Relaxed point defects in NbV3O10 (P-4m2)

Each is one defect in a periodic cell, named by the atoms that it adds and removes. Nearby atoms may have rearranged, and its site needn't be the most stable one. Unless it was free, the lattice is the bulk crystal's, which may come from another functional.

One O vacancy (Nb6O59V18, charge +2), loosely relaxed in r2SCAN+rVV10:
83
Lattice="6.6063 -6.6063 4.1113 -6.6063 -6.6063 -4.1113 6.6063 0 -8.2226" pbc="T T T"
O 1.495 -6.585 -9.471
O 3.286 -8.467 -9.257
O -1.54 -6.668 -9.281
O 3.253 -4.69 -9.163
V 3.266 -6.634 -8.921
V 3.234 -9.91 -8.285
Nb 0.034 -6.633 -8.298
Nb 6.58 -13.184 -8.19
Nb 6.624 -6.623 -8.198
V 3.315 -3.304 -8.187
V 6.605 -9.907 -7.734
O 4.736 -9.945 -7.439
O 1.9 -9.882 -7.255
O -3.446 -6.569 -7.283
O 3.174 -6.637 -7.315
O 0.032 -5.051 -7.324
O 1.811 -3.199 -7.269
O 0.109 -8.119 -7.175
O 6.772 -5.123 -7.15
O 4.744 -3.428 -7.182
O 6.49 -1.497 -7.176
O 6.587 -11.594 -7.111
O 6.534 -8.212 -7.128
V 6.534 -3.313 -6.824
O -1.493 -6.643 -5.377
O 5.088 -6.433 -5.292
O 0.03 -9.916 -5.154
O 8.132 -6.776 -5.22
O 1.533 -6.514 -5.22
O 9.784 -4.743 -5.154
O -0.004 -3.295 -5.208
O 6.585 -3.299 -5.21
O 3.228 -11.362 -5.107
O 3.374 -8.458 -5.113
O -5.097 -6.61 -5.107
O 10.047 -8.508 -5.02
O 3.281 -4.663 -4.977
O 3.356 -1.942 -4.984
V 3.325 -6.652 -4.779
V -3.257 -6.579 -4.813
V 9.927 -6.566 -4.795
Nb -0.024 -6.563 -4.219
Nb 6.598 -6.577 -4.191
V 3.324 -9.91 -4.137
V 3.306 -3.301 -4.002
O -1.796 -9.997 -3.212
O 4.747 -9.99 -3.223
O 1.896 -9.828 -3.2
O 0.005 -8.124 -3.164
O 6.42 -8.137 -3.194
O 3.351 -6.651 -3.168
O -3.126 -6.583 -3.207
O 9.965 -6.548 -3.187
V -0.051 -9.922 -3.096
O -0.088 -5.106 -3.102
O 6.754 -5.097 -3.074
O -1.907 -3.327 -3.135
O 1.812 -3.271 -3.062
O 4.813 -3.335 -3.026
V 6.65 -9.893 -2.706
V 0.032 -3.301 -2.709
V 6.568 -3.306 -2.702
O -0.012 -9.92 -1.201
O 8.116 -6.813 -1.214
O 1.487 -6.717 -1.116
O 5.092 -6.433 -1.124
O -0.027 -3.316 -1.098
O 3.351 -11.34 -1.013
O 3.445 -8.477 -1.024
O -1.506 -6.548 -1.021
O 3.319 -1.899 -0.975
O 3.165 -4.711 -0.94
V 3.298 -6.658 -0.688
V 9.866 -6.564 -0.669
Nb 6.624 -6.652 -0.098
V 3.367 -9.909 -0.045
V 3.216 -3.297 -0.007
O 1.825 -9.866 0.779
O 3.297 -6.665 0.922
O 6.815 -5.096 0.948
O 6.473 -8.101 1.023
O 1.836 -3.189 0.968
O 5.129 -6.502 2.979

One O vacancy (Nb6O59V18, charge +2), loosely relaxed in HSE06:
83
Lattice="6.6063 -6.6063 4.1113 -6.6063 -6.6063 -4.1113 6.6063 0 -8.2226" pbc="T T T"
O 1.503 -6.594 -9.432
O -1.541 -6.691 -9.265
O 3.309 -8.465 -9.202
O 3.243 -4.677 -9.15
V 3.261 -6.646 -8.896
Nb 0.027 -6.647 -8.294
Nb 6.584 -13.195 -8.216
V 3.26 -9.908 -8.237
Nb 6.62 -6.613 -8.21
V 3.296 -3.298 -8.203
V 6.62 -9.911 -7.735
O 4.75 -9.943 -7.397
O 0.007 -5.058 -7.366
O 1.925 -9.884 -7.251
O -3.415 -6.577 -7.291
O 3.178 -6.626 -7.318
O 1.79 -3.2 -7.306
O 6.595 -11.605 -7.163
O 6.55 -8.209 -7.175
O 0.12 -8.131 -7.182
O 6.757 -5.116 -7.18
O 4.735 -3.413 -7.21
O 6.495 -1.496 -7.215
V 6.492 -3.311 -6.858
O -1.498 -6.665 -5.319
O 5.088 -6.429 -5.256
O -0.009 -3.304 -5.302
O 6.556 -3.294 -5.275
O 0.025 -9.915 -5.158
O 8.14 -6.755 -5.19
O 1.544 -6.51 -5.191
O 3.237 -11.382 -5.083
O 3.373 -8.445 -5.092
O -5.086 -6.647 -5.109
O 9.815 -4.735 -5.111
O 10.024 -8.513 -5.011
O 3.295 -4.648 -4.953
O 3.356 -1.965 -4.964
V 3.337 -6.677 -4.76
V -3.262 -6.566 -4.788
V 9.923 -6.543 -4.778
Nb -0.008 -6.59 -4.209
Nb 6.603 -6.565 -4.179
V 3.313 -9.913 -4.133
V 3.317 -3.304 -3.998
O -1.753 -9.994 -3.197
O 4.724 -9.978 -3.248
O 1.917 -9.839 -3.208
O 0.034 -8.147 -3.154
O 6.416 -8.124 -3.219
O 3.353 -6.656 -3.174
O -3.158 -6.583 -3.208
O 9.964 -6.544 -3.197
O -0.104 -5.105 -3.156
O -1.929 -3.324 -3.168
V -0.081 -9.927 -3.063
O 6.766 -5.083 -3.079
O 1.806 -3.276 -3.091
O 4.84 -3.334 -3.02
V 6.649 -9.893 -2.774
V 0.049 -3.302 -2.772
V 6.551 -3.304 -2.678
O -0.004 -9.923 -1.17
O 8.123 -6.807 -1.174
O -0.026 -3.31 -1.19
O 1.491 -6.666 -1.106
O 5.08 -6.428 -1.094
O 3.339 -11.348 -0.979
O 3.416 -8.471 -0.992
O -1.515 -6.529 -1.001
O 3.185 -4.687 -0.911
O 3.333 -1.913 -0.947
V 3.29 -6.676 -0.675
V 9.875 -6.549 -0.651
Nb 6.623 -6.629 -0.1
V 3.346 -9.912 -0.032
V 3.197 -3.292 0.001
O 1.823 -9.874 0.806
O 3.28 -6.663 0.907
O 6.825 -5.08 0.95
O 1.828 -3.188 0.941
O 6.465 -8.105 0.958
O 5.121 -6.53 2.99

One O vacancy (Nb6O59V18, charge +1, atomic moments summing to 1 μB), loosely relaxed in HSE06:
83
Lattice="6.6063 -6.6063 4.1113 -6.6063 -6.6063 -4.1113 6.6063 0 -8.2226" pbc="T T T"
O 1.505 -6.591 -9.421
O 3.338 -8.429 -9.164
O -1.537 -6.669 -9.248
O 3.216 -4.654 -9.166
V 3.274 -6.657 -8.888
Nb 0.033 -6.636 -8.283
Nb 6.57 -13.172 -8.206
V 3.255 -9.911 -8.217
Nb 6.608 -6.621 -8.209
V 3.322 -3.3 -8.205
V 6.678 -9.901 -7.744
O 4.674 -9.972 -7.353
O -3.425 -6.579 -7.296
O 3.193 -6.59 -7.306
O 0.054 -5.059 -7.347
O 1.794 -3.169 -7.297
O 6.55 -11.591 -7.151
O 1.914 -9.861 -7.237
O 6.449 -8.206 -7.179
O 0.086 -8.134 -7.181
O 6.8 -5.132 -7.173
O 4.787 -3.437 -7.25
O 6.492 -1.48 -7.205
V 6.55 -3.309 -6.862
O -1.495 -6.544 -5.325
O 0.022 -3.301 -5.287
O 6.566 -3.296 -5.274
O -0.019 -9.927 -5.184
O 8.134 -6.822 -5.177
O 1.535 -6.541 -5.199
O 5.087 -6.394 -5.248
O 3.205 -11.395 -5.092
O 3.396 -8.433 -5.097
O -5.09 -6.586 -5.082
O 9.767 -4.779 -5.075
O 10.044 -8.54 -5.031
O 3.252 -4.642 -4.984
O 3.384 -1.964 -4.988
V -3.258 -6.672 -4.776
V 3.335 -6.678 -4.774
V 9.924 -6.538 -4.77
Nb -0.013 -6.565 -4.209
Nb 6.602 -6.576 -4.177
V 3.344 -9.914 -4.142
V 3.303 -3.302 -4.026
O 4.779 -10.006 -3.283
O -1.948 -10.015 -3.156
O 1.998 -9.821 -3.193
O -0.044 -8.133 -3.183
O 6.392 -8.117 -3.197
O -3.145 -6.624 -3.197
O 3.346 -6.646 -3.188
O 9.981 -6.587 -3.186
O -1.888 -3.354 -3.187
V -0.062 -9.924 -3.134
O -0.023 -5.096 -3.127
O 6.794 -5.089 -3.09
O 1.815 -3.23 -3.099
O 4.827 -3.37 -3.047
V 6.677 -9.886 -2.764
V 0.05 -3.291 -2.77
V 6.535 -3.311 -2.703
O -0.031 -9.923 -1.155
O 8.121 -6.838 -1.177
O -0.012 -3.293 -1.186
O 1.488 -6.747 -1.089
O 5.082 -6.44 -1.111
O 3.313 -11.325 -0.962
O 3.45 -8.477 -1.001
O -1.516 -6.454 -1.009
O 3.353 -1.872 -0.954
O 3.144 -4.728 -0.911
V 3.289 -6.657 -0.67
V 9.871 -6.543 -0.657
V 3.376 -9.918 -0.055
Nb 6.618 -6.634 -0.108
V 3.229 -3.319 0.02
O 1.808 -9.833 0.799
O 3.285 -6.665 0.912
O 6.805 -5.088 0.933
O 6.457 -8.1 0.964
O 1.82 -3.174 0.951
O 5.113 -6.539 2.987

F in place of one O atom (FNb6O59V18, charge +1), loosely relaxed in r2SCAN+rVV10:
84
Lattice="6.6063 -6.6063 4.1113 -6.6063 -6.6063 -4.1113 6.6063 0 -8.2226" pbc="T T T"
O -1.493 -6.411 -9.404
O 3.416 -8.504 -9.182
O 1.53 -6.779 -9.206
O 3.269 -4.755 -9.218
V 3.341 -6.561 -8.858
V 3.229 -9.896 -8.248
Nb 6.613 -6.668 -8.171
Nb -0.032 -6.585 -8.226
V 3.336 -3.298 -8.25
V 6.566 -3.291 -7.603
V 6.401 -9.916 -7.447
O 1.8 -9.715 -7.274
O -3.133 -6.596 -7.257
O 1.947 -3.248 -7.33
O 4.668 -10.091 -7.217
O -0.286 -8.096 -7.167
O 3.398 -6.571 -7.247
O 6.665 -5.091 -7.181
O 4.728 -3.354 -7.228
O 6.581 -1.49 -7.189
O 6.919 -11.641 -7.076
O 0.153 -5.088 -7.123
O 6.516 -8.141 -7.005
O 1.486 -6.813 -5.257
O -5.113 -6.633 -5.298
O 8.123 -6.633 -5.307
O 3.235 -11.284 -5.052
O -0.044 -9.901 -5.108
O 6.541 -9.941 -5.068
O 3.4 -8.518 -5.07
O 10.055 -8.439 -5.093
O 5.07 -6.555 -5.104
O -1.538 -6.319 -5.108
O 3.132 -4.75 -5.052
O 9.752 -4.683 -5.074
O 0.123 -3.288 -5.07
O 6.584 -3.28 -5.091
O 3.413 -1.839 -5.067
O 11.697 -6.354 -5.021
V -3.327 -6.65 -4.782
V 3.248 -6.57 -4.758
V 9.88 -6.637 -4.754
V 3.291 -9.895 -4.1
Nb 0.014 -6.587 -4.114
Nb 6.653 -6.602 -4.133
V 3.291 -3.294 -4.106
V 0.004 -9.891 -3.497
V 0.067 -3.301 -3.458
V 6.602 -3.277 -3.479
V 6.531 -9.915 -3.45
O -1.801 -3.518 -3.251
O -1.957 -9.956 -3.154
O 1.8 -9.819 -3.179
O -3.426 -6.613 -3.172
O 4.68 -3.449 -3.163
O 4.759 -9.96 -3.105
O -0.19 -8.107 -3.061
O 6.693 -8.122 -3.052
O 3.17 -6.616 -3.147
O 9.739 -6.62 -3.148
O 6.7 -5.083 -3.062
O 1.924 -3.131 -3.087
O 0.27 -5.098 -3.021
O 5.127 -6.621 -1.223
O -1.471 -6.609 -1.093
O 3.096 -11.273 -0.977
O 3.422 -8.542 -0.97
O 1.55 -6.814 -0.961
O 3.241 -4.761 -0.992
O -0.067 -3.301 -0.992
O 3.428 -1.827 -0.986
O 8.132 -6.605 -0.936
O -0.041 -9.86 -0.832
V 3.368 -6.542 -0.68
V 9.962 -6.631 -0.642
Nb 0.073 -13.133 0.03
V 3.359 -9.918 -0.028
Nb 6.547 -6.603 0.014
V 3.292 -3.291 -0.025
O 3.519 -6.579 0.928
O 1.87 -3.234 0.903
F 1.949 -9.695 1.09
O 6.465 -8.125 1.095
O 6.511 -5.068 1.07

F in place of one O atom (FNb6O59V18, charge +1), loosely relaxed in HSE06:
84
Lattice="6.6063 -6.6063 4.1113 -6.6063 -6.6063 -4.1113 6.6063 0 -8.2226" pbc="T T T"
O -1.496 -6.428 -9.371
O 3.411 -8.501 -9.155
O 1.544 -6.762 -9.188
O 3.279 -4.754 -9.188
V 3.346 -6.551 -8.837
V 3.222 -9.892 -8.249
Nb 6.621 -6.669 -8.163
Nb -0.021 -6.586 -8.231
V 3.334 -3.294 -8.241
V 6.57 -3.292 -7.626
V 6.387 -9.918 -7.478
O 1.796 -9.725 -7.295
O -3.143 -6.594 -7.264
O 3.395 -6.563 -7.255
O 4.734 -3.35 -7.254
O 1.951 -3.249 -7.346
O 4.672 -10.085 -7.244
O -0.258 -8.101 -7.197
O 0.136 -5.084 -7.153
O 6.67 -5.084 -7.203
O 6.581 -1.497 -7.217
O 6.886 -11.643 -7.106
O 6.506 -8.15 -7.035
O -5.116 -6.627 -5.271
O 8.117 -6.632 -5.274
O 1.489 -6.791 -5.234
O -0.034 -9.901 -5.095
O 6.544 -9.944 -5.065
O 10.045 -8.43 -5.061
O 5.059 -6.559 -5.076
O -1.55 -6.345 -5.082
O 9.746 -4.674 -5.053
O 0.132 -3.295 -5.07
O 6.591 -3.28 -5.085
O 3.238 -11.282 -5.036
O 3.383 -8.519 -5.049
O 11.683 -6.361 -5.002
O 3.142 -4.752 -5.035
O 3.414 -1.835 -5.04
V -3.338 -6.654 -4.761
V 3.241 -6.566 -4.736
V 9.868 -6.638 -4.734
V 3.288 -9.896 -4.106
Nb 0.007 -6.59 -4.117
Nb 6.642 -6.605 -4.128
V 3.299 -3.296 -4.11
V 0.018 -9.893 -3.512
V 6.522 -9.918 -3.477
V 0.079 -3.306 -3.488
V 6.607 -3.28 -3.502
O -1.791 -3.508 -3.27
O -1.957 -9.952 -3.176
O 1.803 -9.821 -3.198
O -3.436 -6.62 -3.18
O 3.167 -6.613 -3.154
O 9.736 -6.618 -3.157
O 4.685 -3.44 -3.19
O 4.762 -9.955 -3.139
O -0.174 -8.114 -3.086
O 6.678 -8.131 -3.078
O 0.251 -5.096 -3.051
O 6.701 -5.078 -3.088
O 1.931 -3.15 -3.115
O 5.126 -6.61 -1.181
O -1.468 -6.61 -1.058
O 3.246 -4.766 -0.962
O -0.058 -3.303 -0.985
O 3.415 -1.821 -0.961
O 3.109 -11.266 -0.947
O 3.426 -8.543 -0.945
O 1.56 -6.803 -0.929
O 8.143 -6.615 -0.923
O -0.055 -9.865 -0.834
V 9.965 -6.635 -0.621
V 3.37 -6.535 -0.648
Nb 0.061 -13.137 0.024
V 3.372 -9.915 -0.021
Nb 6.561 -6.604 0.012
V 3.295 -3.289 -0.02
O 3.509 -6.574 0.932
O 1.875 -3.231 0.883
O 6.524 -5.065 1.042
F 1.947 -9.702 1.074
O 6.479 -8.136 1.056

F in place of one O atom (FNb6O59V18, atomic moments summing to 1 μB), loosely relaxed in HSE06:
84
Lattice="6.6063 -6.6063 4.1113 -6.6063 -6.6063 -4.1113 6.6063 0 -8.2226" pbc="T T T"
O -1.515 -6.459 -9.378
O 1.516 -6.731 -9.189
O 3.187 -4.704 -9.207
O 3.419 -8.455 -9.141
V 3.348 -6.582 -8.862
V 3.29 -3.289 -8.259
V 3.257 -9.899 -8.245
Nb -0.04 -6.6 -8.234
Nb 6.594 -6.599 -8.229
V 6.514 -9.895 -7.568
V 6.532 -3.305 -7.612
O 4.613 -10.099 -7.305
O 1.825 -9.728 -7.258
O -3.139 -6.584 -7.263
O 3.411 -6.542 -7.28
O 4.732 -3.386 -7.285
O 1.867 -3.197 -7.346
O 6.817 -11.75 -7.166
O -0.238 -8.111 -7.181
O 6.353 -8.03 -7.153
O 0.087 -5.072 -7.193
O 6.737 -5.074 -7.171
O 6.593 -1.522 -7.198
O -5.071 -6.644 -5.28
O 1.487 -6.755 -5.241
O 8.093 -6.751 -5.245
O 6.571 -9.906 -5.128
O 10.022 -8.48 -5.072
O 5.043 -6.475 -5.103
O 11.657 -6.45 -5.064
O -1.529 -6.338 -5.065
O 9.692 -4.731 -5.059
O 6.64 -3.28 -5.079
O 3.193 -11.31 -5.034
O -0.013 -9.923 -4.998
O 3.391 -8.493 -5.044
O 3.121 -4.724 -5.029
O 0.147 -3.296 -5.038
O 3.433 -1.857 -5.031
V -3.332 -6.663 -4.741
V 3.245 -6.576 -4.74
V 9.864 -6.573 -4.738
V 3.301 -9.898 -4.112
Nb -6.561 -6.588 -4.129
Nb 0.016 -6.586 -4.1
Nb 6.614 -6.6 -4.135
V 3.321 -3.294 -4.099
V 6.579 -9.903 -3.536
V 0.129 -3.303 -3.455
V 6.662 -3.283 -3.495
V 0.048 -9.902 -3.413
O 4.75 -9.985 -3.187
O 1.854 -9.809 -3.153
O -3.442 -6.623 -3.159
O 3.18 -6.612 -3.157
O 9.767 -6.604 -3.156
O -1.781 -3.537 -3.233
O 4.718 -3.465 -3.195
O -1.941 -9.975 -3.114
O -0.153 -8.1 -3.055
O 6.538 -8.123 -3.085
O 6.746 -5.087 -3.084
O 1.931 -3.121 -3.084
O 0.273 -5.103 -3.029
O 5.124 -6.564 -1.132
O -1.511 -6.46 -1.136
O -0.04 -3.322 -0.975
O 3.134 -11.267 -0.918
O 0.013 -9.876 -0.943
O 3.492 -8.548 -0.906
O 1.577 -6.848 -0.945
O 8.132 -6.694 -0.927
O 3.231 -4.767 -0.93
O 3.471 -1.825 -0.934
V 9.955 -6.611 -0.621
V 3.346 -6.53 -0.616
V 3.399 -9.919 0.014
Nb 6.564 -6.614 0.037
V 3.318 -3.288 0.02
O 1.907 -3.207 0.901
O 3.452 -6.573 0.967
F 1.9 -9.674 1.056
O 6.441 -8.135 1.086
O 6.587 -5.092 1.094
